Relaxed structures from a DFT study of the etch step (*Si)2(*SiH)Si(OH) + H2O(g) + NH3(g) → (*Si)2Si(OH)2 + *SiH2 + NH3(g) (H2O breaking the Si-Si dimer bond, with NH3 as the proton's relay) on Si(100)-(2×1), with one H on each dimer atom

They can include metastable forms and reference structures, such as a clean host or a free molecule. Learned potentials proposed many of the starting structures, and made any amorphous part.

A slab (H29NO2Si56), relaxed in r2SCAN+rVV10 with the first 32 atoms held:
88
Lattice="10.8715 0 0 0 10.8715 0 0 0 27.5" pbc="T T F"
H 0.806 0.806 6.005
H 6.239 0.804 6
H 1.912 1.912 6.005
H 7.35 1.914 6
H 3.524 3.524 6.005
H 8.957 3.522 6
H 4.63 4.63 6.005
H 10.068 4.632 6
H 0.804 6.239 6
H 6.242 6.242 6.005
H 7.348 7.348 6.005
H 1.914 7.35 6
H 3.522 8.957 6
H 8.959 8.959 6.005
H 4.632 10.068 6
H 10.066 10.066 6.005
Si 0 0 6.928
Si 5.436 0 6.928
Si 2.718 2.718 6.928
Si 8.154 2.718 6.928
Si 0 5.436 6.928
Si 5.436 5.436 6.928
Si 2.718 8.154 6.928
Si 8.154 8.154 6.928
Si 4.077 1.359 8.287
Si 9.513 1.359 8.287
Si 1.359 4.077 8.287
Si 6.795 4.077 8.287
Si 4.077 6.795 8.287
Si 9.513 6.795 8.287
Si 1.359 9.513 8.287
Si 6.795 9.513 8.287
Si 8.131 0.023 9.643
Si 5.46 2.694 9.643
Si 10.847 2.742 9.643
Si 8.174 5.413 9.643
Si 2.695 5.46 9.644
Si 0.024 8.13 9.643
Si 5.412 8.176 9.643
Si 2.74 10.85 9.643
Si 1.359 1.362 10.917
Si 4.079 4.077 10.917
Si 6.791 6.792 10.921
Si 9.514 9.513 10.918
Si 6.797 1.359 11.084
Si 9.511 4.078 11.081
Si 1.359 6.795 11.085
Si 4.076 9.512 11.081
Si 0.003 0 12.234
Si 2.72 2.721 12.232
Si 5.435 5.429 12.242
Si 8.155 8.151 12.232
Si 8.157 2.718 12.485
Si 10.869 5.434 12.481
Si 2.72 8.155 12.484
Si 5.437 10.868 12.48
Si 9.592 1.282 13.725
Si 4.009 1.437 13.716
Si 1.439 4.01 13.721
Si 6.721 4.145 13.733
Si 4.147 6.717 13.73
Si 9.437 6.869 13.724
Si 6.874 9.436 13.722
Si 1.284 9.587 13.728
Si 2.216 0.514 14.933
Si 0.512 2.216 14.935
Si 4.927 3.221 14.941
Si 7.649 5.939 14.947
Si 5.947 7.644 14.937
Si 10.366 8.657 14.946
Si 8.664 10.362 14.942
Si 3.215 4.943 14.969
H 2.594 0.149 16.335
H 0.141 2.587 16.336
H 5.308 2.809 16.325
H 8.034 5.575 16.344
H 5.576 8.033 16.334
H 10.741 8.282 16.341
H 8.283 10.74 16.336
O 2.825 5.41 16.5
H 2.729 4.637 17.148
H 4.467 5.726 17.464
H 3.002 2.45 17.868
O 5.226 5.4 17.976
H 5.868 6.114 17.967
N 2.964 3.389 18.248
H 3.895 3.629 18.575
H 2.344 3.368 19.048

A slab (H29NO2Si56), relaxed in r2SCAN+rVV10 with the first 32 atoms held:
88
Lattice="10.8715 0 0 0 10.8715 0 0 0 27.5" pbc="T T F"
H 0.806 0.806 6.005
H 6.239 0.804 6
H 1.912 1.912 6.005
H 7.35 1.914 6
H 3.524 3.524 6.005
H 8.957 3.522 6
H 4.63 4.63 6.005
H 10.068 4.632 6
H 0.804 6.239 6
H 6.242 6.242 6.005
H 7.348 7.348 6.005
H 1.914 7.35 6
H 3.522 8.957 6
H 8.959 8.959 6.005
H 4.632 10.068 6
H 10.066 10.066 6.005
Si 0 0 6.928
Si 5.436 0 6.928
Si 2.718 2.718 6.928
Si 8.154 2.718 6.928
Si 0 5.436 6.928
Si 5.436 5.436 6.928
Si 2.718 8.154 6.928
Si 8.154 8.154 6.928
Si 4.077 1.359 8.287
Si 9.513 1.359 8.287
Si 1.359 4.077 8.287
Si 6.795 4.077 8.287
Si 4.077 6.795 8.287
Si 9.513 6.795 8.287
Si 1.359 9.513 8.287
Si 6.795 9.513 8.287
Si 8.131 0.023 9.643
Si 5.46 2.694 9.643
Si 10.848 2.742 9.643
Si 8.174 5.413 9.643
Si 2.695 5.459 9.644
Si 0.024 8.13 9.643
Si 5.412 8.175 9.643
Si 2.74 10.85 9.643
Si 1.359 1.361 10.917
Si 4.079 4.077 10.917
Si 6.79 6.792 10.921
Si 9.514 9.513 10.917
Si 6.797 1.359 11.084
Si 9.51 4.078 11.081
Si 1.359 6.795 11.085
Si 4.076 9.512 11.081
Si 0.002 0 12.234
Si 2.721 2.72 12.231
Si 5.435 5.43 12.243
Si 8.155 8.151 12.231
Si 8.157 2.719 12.486
Si 10.869 5.434 12.48
Si 2.72 8.155 12.485
Si 5.436 10.868 12.48
Si 9.591 1.282 13.726
Si 4.009 1.437 13.717
Si 1.438 4.009 13.72
Si 6.721 4.146 13.733
Si 4.147 6.717 13.732
Si 9.436 6.869 13.724
Si 6.874 9.436 13.721
Si 1.284 9.587 13.727
Si 2.215 0.514 14.933
Si 0.512 2.216 14.936
Si 4.927 3.222 14.941
Si 7.65 5.94 14.947
Si 5.948 7.645 14.936
Si 10.366 8.657 14.945
Si 8.664 10.362 14.942
Si 3.212 4.942 14.969
H 2.593 0.147 16.335
H 0.142 2.588 16.336
H 5.307 2.811 16.326
H 8.036 5.576 16.343
H 5.577 8.039 16.332
H 10.741 8.281 16.34
H 8.282 10.736 16.337
O 2.819 5.404 16.5
H 2.737 4.633 17.151
H 4.459 5.742 17.445
H 2.997 2.447 17.894
O 5.238 5.442 17.943
H 5.853 6.178 17.922
N 3.013 3.394 18.253
H 3.97 3.613 18.516
H 2.447 3.412 19.093

A slab (H29NO2Si56), relaxed in r2SCAN+rVV10 with the first 32 atoms held:
88
Lattice="10.8715 0 0 0 10.8715 0 0 0 27.5" pbc="T T F"
H 0.806 0.806 6.005
H 6.239 0.804 6
H 1.912 1.912 6.005
H 7.35 1.914 6
H 3.524 3.524 6.005
H 8.957 3.522 6
H 4.63 4.63 6.005
H 10.068 4.632 6
H 0.804 6.239 6
H 6.242 6.242 6.005
H 7.348 7.348 6.005
H 1.914 7.35 6
H 3.522 8.957 6
H 8.959 8.959 6.005
H 4.632 10.068 6
H 10.066 10.066 6.005
Si 0 0 6.928
Si 5.436 0 6.928
Si 2.718 2.718 6.928
Si 8.154 2.718 6.928
Si 0 5.436 6.928
Si 5.436 5.436 6.928
Si 2.718 8.154 6.928
Si 8.154 8.154 6.928
Si 4.077 1.359 8.287
Si 9.513 1.359 8.287
Si 1.359 4.077 8.287
Si 6.795 4.077 8.287
Si 4.077 6.795 8.287
Si 9.513 6.795 8.287
Si 1.359 9.513 8.287
Si 6.795 9.513 8.287
Si 8.13 0.026 9.643
Si 5.461 2.695 9.643
Si 10.845 2.742 9.643
Si 8.171 5.414 9.645
Si 2.698 5.459 9.643
Si 0.026 8.131 9.642
Si 5.412 8.174 9.645
Si 2.742 10.846 9.642
Si 1.358 1.358 10.911
Si 4.084 4.081 10.918
Si 6.787 6.79 10.927
Si 9.513 9.513 10.913
Si 6.796 1.362 11.086
Si 9.503 4.075 11.083
Si 1.364 6.796 11.082
Si 4.079 9.511 11.084
Si 0.001 0 12.23
Si 2.727 2.712 12.218
Si 8.155 8.154 12.226
Si 5.435 5.428 12.258
Si 5.438 -0.001 12.481
Si 8.146 2.722 12.498
Si 10.866 5.438 12.468
Si 2.728 8.149 12.489
Si 9.59 1.281 13.724
Si 4.01 1.443 13.717
Si 1.436 4.001 13.693
Si 9.428 6.862 13.714
Si 6.874 9.434 13.719
Si 1.287 9.589 13.719
Si 6.718 4.155 13.763
Si 4.154 6.718 13.753
Si 2.217 0.512 14.929
Si 0.514 2.215 14.926
Si 10.368 8.652 14.926
Si 8.667 10.357 14.939
Si 4.92 3.22 14.968
Si 3.2 4.92 14.961
Si 7.66 5.945 14.977
Si 5.962 7.65 14.954
H 2.592 0.141 16.329
H 0.147 2.605 16.323
H 5.288 2.758 16.335
H 8.113 5.588 16.348
H 5.583 8.082 16.332
H 10.752 8.267 16.32
H 8.3 10.725 16.339
O 2.661 5.304 16.507
H 1.743 5.59 16.535
O 5.487 5.417 17.305
H 4.83 6.116 17.375
H 5.093 4.694 17.842
H 3.132 3.81 18.148
H 4.037 2.498 18.503
N 3.92 3.484 18.699
H 3.667 3.568 19.676

A slab (H29NO2Si56), relaxed in r2SCAN+rVV10 with the first 32 atoms held:
88
Lattice="10.8715 0 0 0 10.8715 0 0 0 27.5" pbc="T T F"
H 0.806 0.806 6.005
H 6.239 0.804 6
H 1.912 1.912 6.005
H 7.35 1.914 6
H 3.524 3.524 6.005
H 8.957 3.522 6
H 4.63 4.63 6.005
H 10.068 4.632 6
H 0.804 6.239 6
H 6.242 6.242 6.005
H 7.348 7.348 6.005
H 1.914 7.35 6
H 3.522 8.957 6
H 8.959 8.959 6.005
H 4.632 10.068 6
H 10.066 10.066 6.005
Si 0 0 6.928
Si 5.436 0 6.928
Si 2.718 2.718 6.928
Si 8.154 2.718 6.928
Si 0 5.436 6.928
Si 5.436 5.436 6.928
Si 2.718 8.154 6.928
Si 8.154 8.154 6.928
Si 4.077 1.359 8.287
Si 9.513 1.359 8.287
Si 1.359 4.077 8.287
Si 6.795 4.077 8.287
Si 4.077 6.795 8.287
Si 9.513 6.795 8.287
Si 1.359 9.513 8.287
Si 6.795 9.513 8.287
Si 8.132 0.022 9.643
Si 5.46 2.694 9.643
Si 10.849 2.741 9.643
Si 8.175 5.413 9.643
Si 2.695 5.46 9.644
Si 0.024 8.13 9.644
Si 5.412 8.176 9.643
Si 2.74 10.85 9.643
Si 1.36 1.362 10.919
Si 4.078 4.076 10.915
Si 6.792 6.793 10.92
Si 9.514 9.512 10.919
Si 6.797 1.357 11.084
Si 9.512 4.078 11.081
Si 1.358 6.795 11.085
Si 4.076 9.513 11.081
Si 0.003 0 12.235
Si 2.721 2.722 12.234
Si 5.433 5.432 12.236
Si 8.154 8.151 12.234
Si 8.159 2.716 12.483
Si 0 5.432 12.483
Si 2.719 8.156 12.484
Si 5.438 10.866 12.482
Si 9.593 1.282 13.727
Si 4.005 1.433 13.718
Si 1.442 4.009 13.727
Si 6.72 4.146 13.722
Si 4.147 6.717 13.726
Si 9.44 6.871 13.725
Si 6.874 9.435 13.726
Si 1.284 9.588 13.729
Si 2.213 0.513 14.939
Si 0.512 2.217 14.941
Si 4.924 3.225 14.93
Si 7.646 5.94 14.935
Si 5.942 7.643 14.94
Si 10.366 8.659 14.949
Si 8.664 10.363 14.944
Si 3.215 4.952 14.976
H 2.595 0.144 16.338
H 0.141 2.588 16.34
H 5.32 2.822 16.317
H 8.022 5.564 16.334
H 5.571 8.016 16.339
H 10.741 8.281 16.344
H 8.283 10.742 16.338
O 2.834 5.446 16.494
H 2.739 4.72 17.162
H 4.938 5.716 17.841
H 6.193 4.684 17.974
H 3.118 2.629 18.067
O 3.019 3.541 18.353
N 5.353 5.008 18.44
H 3.938 3.888 18.497
H 5.647 5.471 19.292

A slab (H26O2Si56), relaxed in r2SCAN+rVV10 with the first 32 atoms held:
84
Lattice="10.8715 0 0 0 10.8715 0 0 0 27.5" pbc="T T F"
H 0.806 0.806 6.005
H 6.239 0.804 6
H 1.912 1.912 6.005
H 7.35 1.914 6
H 3.524 3.524 6.005
H 8.957 3.522 6
H 4.63 4.63 6.005
H 10.068 4.632 6
H 0.804 6.239 6
H 6.242 6.242 6.005
H 7.348 7.348 6.005
H 1.914 7.35 6
H 3.522 8.957 6
H 8.959 8.959 6.005
H 4.632 10.068 6
H 10.066 10.066 6.005
Si 0 0 6.928
Si 5.436 0 6.928
Si 2.718 2.718 6.928
Si 8.154 2.718 6.928
Si 0 5.436 6.928
Si 5.436 5.436 6.928
Si 2.718 8.154 6.928
Si 8.154 8.154 6.928
Si 4.077 1.359 8.287
Si 9.513 1.359 8.287
Si 1.359 4.077 8.287
Si 6.795 4.077 8.287
Si 4.077 6.795 8.287
Si 9.513 6.795 8.287
Si 1.359 9.513 8.287
Si 6.795 9.513 8.287
Si 8.132 0.022 9.642
Si 5.461 2.692 9.644
Si 10.868 2.734 9.644
Si 8.161 5.42 9.642
Si 2.691 5.463 9.646
Si 0.023 8.131 9.644
Si 5.419 8.157 9.644
Si 2.733 10.866 9.642
Si 4.076 4.076 10.914
Si 9.513 9.513 10.918
Si 1.386 1.382 10.96
Si 9.521 4.086 11.04
Si 6.771 6.767 10.959
Si 4.067 9.506 11.039
Si 6.797 1.357 11.082
Si 1.356 6.798 11.088
Si 0.006 0.004 12.235
Si 8.149 8.149 12.233
Si 2.756 2.761 12.296
Si 5.393 5.395 12.294
Si 8.19 2.733 12.441
Si 5.42 10.836 12.441
Si 10.847 5.432 12.464
Si 2.72 8.181 12.463
Si 9.589 1.293 13.71
Si 4.019 1.382 13.722
Si 1.403 4.027 13.74
Si 6.771 4.133 13.723
Si 4.133 6.758 13.732
Si 9.436 6.878 13.726
Si 6.86 9.436 13.71
Si 1.276 9.589 13.732
Si 0.5 2.211 14.946
Si 5.943 7.656 14.948
Si 10.343 8.682 14.94
Si 8.648 10.376 14.911
Si 2.205 0.503 14.953
Si 5.613 2.539 15
Si 7.65 5.95 14.95
Si 2.642 5.529 15.08
H 6.617 1.532 15.448
O 1.607 6.68 15.653
H 2.58 0.13 16.35
H 0.116 2.575 16.343
H 5.079 3.074 16.291
H 8.028 5.576 16.346
H 5.577 8.037 16.344
H 8.281 10.743 16.311
H 3.874 4.132 16.395
H 10.625 8.388 16.374
O 3.254 4.868 16.452
H 1.233 6.514 16.523

A slab (H26O2Si56), relaxed in r2SCAN+rVV10 with the first 32 atoms held:
84
Lattice="10.8715 0 0 0 10.8715 0 0 0 27.5" pbc="T T F"
H 0.806 0.806 6.005
H 6.239 0.804 6
H 1.912 1.912 6.005
H 7.35 1.914 6
H 3.524 3.524 6.005
H 8.957 3.522 6
H 4.63 4.63 6.005
H 10.068 4.632 6
H 0.804 6.239 6
H 6.242 6.242 6.005
H 7.348 7.348 6.005
H 1.914 7.35 6
H 3.522 8.957 6
H 8.959 8.959 6.005
H 4.632 10.068 6
H 10.066 10.066 6.005
Si 0 0 6.928
Si 5.436 0 6.928
Si 2.718 2.718 6.928
Si 8.154 2.718 6.928
Si 0 5.436 6.928
Si 5.436 5.436 6.928
Si 2.718 8.154 6.928
Si 8.154 8.154 6.928
Si 4.077 1.359 8.287
Si 9.513 1.359 8.287
Si 1.359 4.077 8.287
Si 6.795 4.077 8.287
Si 4.077 6.795 8.287
Si 9.513 6.795 8.287
Si 1.359 9.513 8.287
Si 6.795 9.513 8.287
Si 8.131 0.023 9.643
Si -0.001 2.734 9.645
Si 5.46 2.692 9.644
Si 8.158 5.42 9.64
Si 2.693 5.461 9.646
Si 0.022 8.131 9.642
Si 5.418 8.158 9.644
Si 2.733 10.866 9.642
Si 4.075 4.075 10.918
Si 9.513 9.514 10.917
Si 1.389 1.382 10.963
Si 9.515 4.081 11.034
Si 6.771 6.766 10.958
Si 4.071 9.51 11.039
Si 6.794 1.357 11.086
Si 1.356 6.8 11.085
Si 0.007 0.004 12.235
Si 8.143 8.153 12.23
Si 2.761 2.758 12.303
Si 5.4 5.389 12.296
Si 8.186 2.735 12.444
Si 10.837 5.434 12.449
Si 5.411 10.845 12.449
Si 2.719 8.185 12.459
Si 9.587 1.29 13.709
Si 4.027 1.397 13.75
Si 1.378 4.024 13.722
Si 6.762 4.121 13.736
Si 4.132 6.76 13.722
Si 9.433 6.879 13.717
Si 6.858 9.44 13.711
Si 1.282 9.594 13.732
Si 0.494 2.21 14.947
Si 7.652 5.945 14.943
Si 5.945 7.653 14.942
Si 10.347 8.68 14.932
Si 8.649 10.372 14.915
Si 2.206 0.508 14.96
Si 5.652 2.509 15.04
Si 2.655 5.488 15.032
H 6.7 1.47 15.271
O 1.717 6.664 15.722
O 3.336 4.555 16.208
H 0.108 2.583 16.341
H 8.03 5.59 16.346
H 5.575 8.023 16.341
H 8.295 10.728 16.322
H 2.561 0.131 16.36
H 5.237 2.954 16.391
H 1.052 6.387 16.36
H 10.636 8.362 16.361
H 3.992 4.958 16.783

A slab (H26O2Si56), relaxed in r2SCAN+rVV10 with the first 32 atoms held:
84
Lattice="10.8715 0 0 0 10.8715 0 0 0 27.5" pbc="T T F"
H 0.806 0.806 6.005
H 6.239 0.804 6
H 1.912 1.912 6.005
H 7.35 1.914 6
H 3.524 3.524 6.005
H 8.957 3.522 6
H 4.63 4.63 6.005
H 10.068 4.632 6
H 0.804 6.239 6
H 6.242 6.242 6.005
H 7.348 7.348 6.005
H 1.914 7.35 6
H 3.522 8.957 6
H 8.959 8.959 6.005
H 4.632 10.068 6
H 10.066 10.066 6.005
Si 0 0 6.928
Si 5.436 0 6.928
Si 2.718 2.718 6.928
Si 8.154 2.718 6.928
Si 0 5.436 6.928
Si 5.436 5.436 6.928
Si 2.718 8.154 6.928
Si 8.154 8.154 6.928
Si 4.077 1.359 8.287
Si 9.513 1.359 8.287
Si 1.359 4.077 8.287
Si 6.795 4.077 8.287
Si 4.077 6.795 8.287
Si 9.513 6.795 8.287
Si 1.359 9.513 8.287
Si 6.795 9.513 8.287
Si 8.126 0.027 9.643
Si 0.001 2.732 9.643
Si 5.46 2.694 9.647
Si 8.159 5.419 9.641
Si 2.694 5.46 9.646
Si 0.022 8.133 9.64
Si 5.421 8.154 9.644
Si 2.736 10.865 9.642
Si 4.076 4.077 10.922
Si 9.511 9.515 10.912
Si 1.396 1.387 10.963
Si 9.514 4.076 11.033
Si 6.765 6.759 10.964
Si 4.078 9.511 11.036
Si 6.794 1.36 11.091
Si 1.356 6.8 11.08
Si 0.002 0.011 12.223
Si 8.144 8.151 12.224
Si 2.765 2.761 12.312
Si 5.389 5.392 12.313
Si 10.839 5.43 12.442
Si 2.726 8.185 12.448
Si 8.183 2.739 12.45
Si 5.413 10.845 12.454
Si 9.593 1.293 13.711
Si 1.378 4.034 13.725
Si 4.113 6.765 13.738
Si 9.427 6.866 13.705
Si 6.863 9.434 13.709
Si 1.29 9.605 13.705
Si 4.033 1.399 13.76
Si 6.757 4.122 13.751
Si 0.498 2.217 14.948
Si 7.649 5.949 14.95
Si 5.941 7.654 14.943
Si 10.349 8.678 14.892
Si 8.654 10.374 14.917
Si 2.203 0.511 14.957
Si 5.699 2.46 15.037
H 6.761 1.406 15.087
Si 2.704 5.426 15.075
H 1.366 7.102 15.903
O 3.569 4.377 16.004
O 1.863 6.321 16.167
H 0.109 2.582 16.342
H 8.038 5.597 16.348
H 5.583 8.038 16.342
H 10.728 8.305 16.294
H 8.316 10.71 16.33
H 2.552 0.112 16.353
H 5.417 2.763 16.459
H 3.963 4.727 16.809

A slab (H26O2Si56), relaxed in r2SCAN+rVV10 with the first 32 atoms held:
84
Lattice="10.8715 0 0 0 10.8715 0 0 0 27.5" pbc="T T F"
H 0.806 0.806 6.006
H 6.239 0.804 6
H 1.912 1.912 6.006
H 7.35 1.914 6
H 3.524 3.524 6.006
H 8.957 3.522 6
H 4.63 4.63 6.006
H 10.068 4.632 6
H 0.804 6.239 6
H 6.242 6.242 6.006
H 7.348 7.348 6.006
H 1.914 7.35 6
H 3.522 8.957 6
H 8.959 8.959 6.006
H 4.632 10.068 6
H 10.066 10.066 6.006
Si 0 0 6.928
Si 5.436 0 6.928
Si 2.718 2.718 6.928
Si 8.154 2.718 6.928
Si 0 5.436 6.928
Si 5.436 5.436 6.928
Si 2.718 8.154 6.928
Si 8.154 8.154 6.928
Si 4.077 1.359 8.287
Si 9.513 1.359 8.287
Si 1.359 4.077 8.287
Si 6.795 4.077 8.287
Si 4.077 6.795 8.287
Si 9.513 6.795 8.287
Si 1.359 9.513 8.287
Si 6.795 9.513 8.287
Si 8.133 0.021 9.644
Si 5.462 2.692 9.643
Si 10.868 2.736 9.646
Si 8.159 5.421 9.643
Si 2.692 5.463 9.646
Si 0.023 8.13 9.644
Si 5.42 8.157 9.645
Si 2.733 10.865 9.643
Si 4.078 4.078 10.917
Si 9.512 9.512 10.921
Si 1.385 1.381 10.962
Si 9.519 4.086 11.04
Si 6.772 6.768 10.962
Si 4.069 9.505 11.042
Si 6.797 1.357 11.084
Si 1.356 6.799 11.089
Si 0.005 0.005 12.238
Si 8.149 8.147 12.239
Si 2.758 2.761 12.296
Si 5.394 5.397 12.299
Si 8.189 2.734 12.444
Si 5.421 10.836 12.444
Si 10.845 5.434 12.466
Si 2.722 8.177 12.467
Si 9.589 1.292 13.714
Si 4.02 1.382 13.726
Si 1.396 4.021 13.737
Si 6.771 4.135 13.727
Si 4.127 6.752 13.745
Si 9.437 6.877 13.736
Si 6.861 9.436 13.716
Si 1.275 9.588 13.733
Si 10.343 8.683 14.946
Si 8.648 10.378 14.918
Si 2.203 0.504 14.956
Si 0.497 2.211 14.953
Si 5.612 2.541 15.006
Si 7.651 5.948 14.959
Si 5.943 7.655 14.953
Si 2.622 5.517 15.086
H 6.619 1.536 15.453
O 1.471 6.559 15.648
H 0.116 2.576 16.349
H 5.08 3.073 16.299
H 5.577 8.036 16.349
H 8.284 10.745 16.319
H 2.577 0.13 16.353
H 4.015 4.299 16.419
H 8.021 5.576 16.357
H 10.634 8.404 16.382
O 3.271 4.91 16.466
H 1.603 6.884 16.543

A slab (H26O2Si56), relaxed in r2SCAN+rVV10 with the first 32 atoms held:
84
Lattice="10.8715 0 0 0 10.8715 0 0 0 27.5" pbc="T T F"
H 0.806 0.806 6.005
H 6.239 0.804 6
H 1.912 1.912 6.005
H 7.35 1.914 6
H 3.524 3.524 6.005
H 8.957 3.522 6
H 4.63 4.63 6.005
H 10.068 4.632 6
H 0.804 6.239 6
H 6.242 6.242 6.005
H 7.348 7.348 6.005
H 1.914 7.35 6
H 3.522 8.957 6
H 8.959 8.959 6.005
H 4.632 10.068 6
H 10.066 10.066 6.005
Si 0 0 6.928
Si 5.436 0 6.928
Si 2.718 2.718 6.928
Si 8.154 2.718 6.928
Si 0 5.436 6.928
Si 5.436 5.436 6.928
Si 2.718 8.154 6.928
Si 8.154 8.154 6.928
Si 4.077 1.359 8.287
Si 9.513 1.359 8.287
Si 1.359 4.077 8.287
Si 6.795 4.077 8.287
Si 4.077 6.795 8.287
Si 9.513 6.795 8.287
Si 1.359 9.513 8.287
Si 6.795 9.513 8.287
Si 8.13 0.023 9.643
Si -0.001 2.733 9.644
Si 5.461 2.692 9.644
Si 8.158 5.42 9.639
Si 2.692 5.462 9.645
Si 0.022 8.131 9.641
Si 5.419 8.157 9.644
Si 2.733 10.865 9.641
Si 4.076 4.076 10.917
Si 9.513 9.515 10.917
Si 1.389 1.381 10.963
Si 9.514 4.079 11.032
Si 6.771 6.765 10.958
Si 4.072 9.51 11.039
Si 6.794 1.357 11.087
Si 1.356 6.802 11.084
Si 0.007 0.004 12.236
Si 8.145 8.152 12.229
Si 2.762 2.758 12.302
Si 5.4 5.39 12.297
Si 8.185 2.735 12.445
Si 10.836 5.433 12.445
Si 5.411 10.844 12.45
Si 2.72 8.186 12.458
Si 9.588 1.289 13.71
Si 1.377 4.025 13.718
Si 6.761 4.122 13.737
Si 4.133 6.764 13.72
Si 9.435 6.877 13.715
Si 6.861 9.44 13.71
Si 1.284 9.594 13.732
Si 4.028 1.397 13.751
Si 0.495 2.212 14.945
Si 7.652 5.946 14.941
Si 5.947 7.654 14.941
Si 10.351 8.677 14.93
Si 8.653 10.369 14.915
Si 2.205 0.51 14.961
Si 5.663 2.496 15.035
Si 2.668 5.477 15.028
H 6.717 1.455 15.225
O 1.742 6.64 15.755
O 3.377 4.513 16.163
H 0.108 2.588 16.338
H 8.03 5.589 16.344
H 5.578 8.026 16.341
H 8.295 10.727 16.32
H 2.562 0.132 16.36
H 5.278 2.908 16.406
H 1.061 6.35 16.369
H 10.649 8.353 16.356
H 4.041 4.904 16.738
